Relaxed structures: Fm-3m K2Se(110) on P21/c La2Si2O7(011)

2 cells of K2Se(110) on 1 of La2Si2O7(011), with [1-10] along [100]; the film is strained by +3.4% and +0.4% in the plane and −1.3% along its normal. The learned potential PET-MAD placed the film on the substrate, for up to three pairs of terminations. DFT then relaxed up to 6 Å on each side of the interface, with the rest of the substrate held and the rest of the film rigid, and the same atoms of each slab alone.

The interface (28 K, 24 La, 84 O, 14 Se and 24 Si atoms), relaxed in r2SCAN+rVV10:
174
Lattice="5.4243 0 0 -0.0936 15.7818 0 0 0 53.76" pbc="T T F"
La 4.159 8.813 7.449
La 4.361 2.788 7.655
O 2.598 10.458 7.667
O 1.254 2.454 7.883
O -0.059 10.707 8.026
O 0.51 7.665 8.108
O 4.003 0.796 8.268
La 3.93 12.674 8.659
Si 1.398 10.665 8.76
O 2.923 4.249 8.854
O 0.158 4.462 8.925
O 3.037 7.548 8.973
Si 1.486 3.535 9.058
O 5.3 14.545 9.333
Si 1.482 7.847 9.399
O 1.75 12.05 9.491
Si 4.056 15.571 9.515
O 2.789 14.564 9.649
O 1.398 9.43 9.829
La 4.201 5.778 10.3
O 1.453 2.929 10.6
O 0.997 6.945 10.633
O 4.534 12.316 10.745
O 4.272 0.711 10.864
La 1.281 13.653 11.24
O 3.96 10.018 11.82
Si 1.524 3.777 11.987
O 2.748 4.847 11.986
O 3.736 7.356 12.073
Si 4.138 11.605 12.133
O 0.158 4.639 12.267
Si 4.211 0.273 12.414
Si 3.972 8.756 12.809
O 2.79 12.223 12.798
O -0.082 15.005 12.764
O 2.753 15.262 12.841
La 1.401 6.818 12.964
O -0.044 11.924 13.129
O 1.871 2.879 13.278
O 4.497 1.539 13.37
O 5.337 8.669 13.705
O 2.748 8.839 13.912
La 4.075 3.812 14.104
La 1.358 0.878 14.263
La 4.066 13.662 14.537
La 1.349 10.728 14.696
O 2.677 5.701 14.887
O 0.087 5.87 15.095
O 0.927 13.001 15.43
O 3.553 11.661 15.521
O 0.044 2.616 15.671
La 4.023 7.722 15.835
O 2.634 2.317 16.001
Si 1.452 5.784 15.99
O 2.578 15.059 15.959
O -0.011 15.317 16.036
Si 1.214 14.267 16.384
O 5.299 9.881 16.492
Si 1.278 2.92 16.683
O 1.738 7.153 16.79
Si 3.943 10.743 16.786
O 2.71 9.691 16.896
O 1.448 4.509 16.992
La 4.108 0.986 17.476
O 1.217 13.835 17.947
O 0.888 2.108 18.018
O 4.537 7.585 18.061
O 4.113 11.64 18.133
La 1.317 8.707 18.604
O 3.976 5.184 19.088
O 2.715 0.002 19.184
O 3.686 2.54 19.29
Si 1.388 14.732 19.294
Si 4.147 6.773 19.397
O 0.031 15.594 19.587
Si 4.117 11.208 19.695
O 5.342 10.158 20.044
Si 3.973 3.909 20.09
O 2.79 7.377 20.078
O 2.753 10.415 20.121
La 1.401 1.971 20.244
O 5.38 7.077 20.409
O 4.404 12.474 20.65
O 1.778 13.814 20.558
O 5.337 3.823 20.985
O 2.748 3.993 21.192
La 3.982 14.747 21.384
La 1.264 11.813 21.543
La 4.066 8.816 21.817
La 1.349 5.881 21.976
O 2.677 0.854 22.167
O 0.087 1.024 22.375
O 0.927 8.154 22.71
O 3.553 6.814 22.801
O -0.049 13.551 22.951
La 4.023 2.875 23.115
Si 1.447 0.925 23.247
O 2.578 10.213 23.239
O -0.006 10.462 23.32
O 2.548 13.265 23.268
Si 1.219 9.417 23.677
O 5.272 5.032 23.807
Si 1.196 13.872 23.942
O 1.681 2.318 24.015
O 2.675 4.845 24.118
Si 3.912 5.899 24.072
O 1.368 15.461 24.265
La 4.056 11.886 24.802
O 1.204 8.997 25.253
O 0.814 13.122 25.302
O 4.353 2.829 25.442
O 4.019 6.801 25.438
La 1.303 3.781 25.81
O 4.067 0.324 26.213
O 2.583 10.932 26.505
Si 1.288 9.962 26.585
O 3.662 13.46 26.63
Si 4.053 1.885 26.705
O 0.017 10.953 26.71
Si 4.03 6.158 26.938
O 2.685 5.281 27.145
O 5.376 5.277 27.117
Si 3.971 14.886 27.289
O 2.622 2.22 27.418
La 1.408 12.921 27.487
O 5.249 2.135 27.785
O 1.378 9.02 27.905
O -0.04 14.891 28.109
O 4.058 7.238 28.156
La 1.313 6.841 28.258
O 2.765 15.105 28.374
K 3.981 9.998 28.602
La 1.331 0.895 28.901
K 4.019 3.887 29.283
Se 1.408 12.277 30.431
K 4.116 13.866 30.407
Se 1.338 5.219 30.74
K 4.061 7.003 30.852
Se 4.347 0.878 32.205
K 1.477 14.526 32.848
K 1.575 2.884 32.856
K 1.443 10.561 32.984
K 1.437 6.956 33.412
Se 4.151 8.733 33.35
K 4.245 2.786 35.755
Se 1.522 4.756 35.755
K 4.223 6.726 35.754
K 4.198 10.676 35.755
Se 1.475 12.646 35.755
K 4.176 14.617 35.754
Se 4.257 0.81 38.419
K 1.534 2.78 38.419
K 1.51 6.731 38.419
Se 4.21 8.701 38.419
K 1.487 10.671 38.419
K 1.463 14.622 38.419
K 4.245 2.786 41.084
Se 1.522 4.756 41.084
K 4.223 6.726 41.084
K 4.198 10.676 41.084
Se 1.475 12.646 41.084
K 4.176 14.617 41.084
K 1.532 2.759 43.688
K 1.504 6.756 43.691
K 1.485 10.649 43.688
K 1.457 14.647 43.691
Se 4.249 0.812 43.828
Se 4.203 8.703 43.828
Se 1.514 4.757 46.205
Se 1.468 12.648 46.205
K 4.236 2.966 46.364
K 4.223 6.553 46.366
K 4.189 10.857 46.364
K 4.176 14.444 46.366

The strained slab of Fm-3m K2Se(110) alone (28 K and 14 Se atoms), relaxed in r2SCAN+rVV10:
42
Lattice="5.4243 0 0 -0.0936 15.7818 0 0 0 30.24" pbc="T T F"
K 4.245 2.962 7.19
K 4.239 6.543 7.193
K 4.2 10.85 7.173
K 4.193 14.441 7.185
Se 1.529 4.752 7.346
Se 1.483 12.644 7.345
Se 4.263 0.811 9.726
Se 4.218 8.702 9.715
K 1.52 6.767 9.846
K 1.5 10.641 9.846
K 1.545 2.746 9.857
K 1.469 14.656 9.854
K 4.255 2.788 12.455
Se 1.532 4.758 12.455
K 4.233 6.728 12.455
K 4.208 10.679 12.455
Se 1.485 12.649 12.455
K 4.186 14.619 12.455
Se 4.267 0.812 15.12
K 1.544 2.783 15.12
K 1.52 6.733 15.12
Se 4.22 8.703 15.12
K 1.497 10.674 15.12
K 1.473 14.624 15.12
K 4.255 2.788 17.785
Se 1.532 4.758 17.785
K 4.233 6.728 17.785
K 4.208 10.679 17.785
Se 1.485 12.649 17.785
K 4.186 14.619 17.785
K 1.542 2.761 20.389
K 1.514 6.758 20.392
K 1.495 10.652 20.389
K 1.467 14.649 20.392
Se 4.259 0.814 20.529
Se 4.213 8.705 20.529
Se 1.524 4.759 22.906
Se 1.478 12.65 22.906
K 4.246 2.969 23.064
K 4.233 6.555 23.067
K 4.199 10.859 23.064
K 4.186 14.446 23.067
